Relaxed crystal structures

Cs2NiPdF6 (P4/mmm), relaxed in r2SCAN+U:
{"group": "P4/mmm", "cell": {"a": 6.035, "c": 4.3}, "sites": [["Cs", "2e", 0, 0.5, 0.5], ["Ni", "1a", 0, 0, 0], ["Pd", "1c", 0.5, 0.5, 0], ["F", "4j", 0.2382, 0.2382, 0], ["F", "1b", 0, 0, 0.5], ["F", "1d", 0.5, 0.5, 0.5]]}

Fr2NiPdF6 (P4/mmm), relaxed in r2SCAN+U:
{"group": "P4/mmm", "cell": {"a": 6.107, "c": 4.351}, "sites": [["Fr", "2e", 0, 0.5, 0.5], ["Ni", "1a", 0, 0, 0], ["Pd", "1c", 0.5, 0.5, 0], ["F", "4j", 0.2377, 0.2377, 0], ["F", "1b", 0, 0, 0.5], ["F", "1d", 0.5, 0.5, 0.5]]}
